Relaxed crystal structures

HoNbO4 (C2/c), relaxed in r2SCAN+rVV10:
{"group": "C2/c", "cell": {"a": 7.029, "b": 10.862, "c": 5.064, "beta": 131.9}, "sites": [["Ho", "4e", 0, 0.1284, 0.25], ["Nb", "4e", 0, 0.6086, 0.25], ["O", "8f", 0.1628, 0.288, 0.6631], ["O", "8f", 0.2479, 0.4681, 0.205]]}

PbUO4 (Pbcm), relaxed in r2SCAN+rVV10:
{"group": "Pbcm", "cell": {"a": 5.528, "b": 7.955, "c": 8.217}, "sites": [["Pb", "4d", 0.5017, 0.2046, 0.25], ["U", "4a", 0, 0, 0], ["O", "4c", 0.8385, 0.25, 0], ["O", "4d", 0.1365, 0.0387, 0.25], ["O", "8e", 0.2988, 0.087, 0.5784]]}

LaAsO4 (I41/a), relaxed in r2SCAN+rVV10:
{"group": "I4_1/a", "origin": 2, "cell": {"a": 5.175, "c": 11.828}, "sites": [["La", "4a", 0, 0.25, 0.125], ["As", "4b", 0, 0.25, 0.625], ["O", "16f", 0.1297, 0.0061, 0.7019]]}

ScAsO4 (I41/amd), relaxed in r2SCAN+rVV10:
{"group": "I4_1/amd", "origin": 2, "cell": {"a": 6.701, "c": 6.113}, "sites": [["Sc", "4a", 0, 0.75, 0.125], ["As", "4b", 0, 0.25, 0.375], ["O", "16h", 0, 0.0626, 0.1918]]}

LuVO4 (I41/a), relaxed in r2SCAN+rVV10:
{"group": "I4_1/a", "origin": 2, "cell": {"a": 4.956, "c": 10.943}, "sites": [["Lu", "4a", 0, 0.25, 0.125], ["V", "4b", 0, 0.25, 0.625], ["O", "16f", 0.151, 0.0061, 0.2934]]}

KTcO4 (I41/a), relaxed in r2SCAN+rVV10:
{"group": "I4_1/a", "origin": 2, "cell": {"a": 5.587, "c": 12.476}, "sites": [["K", "4a", 0, 0.25, 0.125], ["Tc", "4b", 0, 0.25, 0.625], ["O", "16f", 0.123, 0.0296, 0.7032]]}

NdTaO4 (C2/c), relaxed in r2SCAN+rVV10:
{"group": "C2/c", "cell": {"a": 7.147, "b": 11.24, "c": 5.12, "beta": 129.94}, "sites": [["Nd", "4e", 0, 0.1317, 0.25], ["Ta", "4e", 0, 0.5992, 0.25], ["O", "8f", 0.1506, 0.2932, 0.6612], ["O", "8f", 0.2351, 0.4686, 0.2012]]}
